Relaxed crystal structures

CaIn2O4 (Fd-3m), relaxed in HSEsol:
{"group": "Fd-3m", "origin": 2, "cell": {"a": 9.194}, "sites": [["Ca", "8a", 0.125, 0.125, 0.125], ["In", "16d", 0.5, 0.5, 0.5], ["O", "32e", 0.2642, 0.2642, 0.2642]]}

Ca5ZnO6 (C2/m), relaxed in HSE06:
{"group": "C2/m", "cell": {"a": 5.772, "b": 10.017, "c": 5.761, "beta": 109.34}, "sites": [["Ca", "2a", 0, 0, 0], ["Ca", "4g", 0, 0.3363, 0], ["Ca", "4h", 0, 0.1672, 0.5], ["Zn", "2d", 0, 0.5, 0.5], ["O", "4i", 0.2592, 0, 0.7414], ["O", "8j", 0.2444, 0.3381, 0.7466]]}
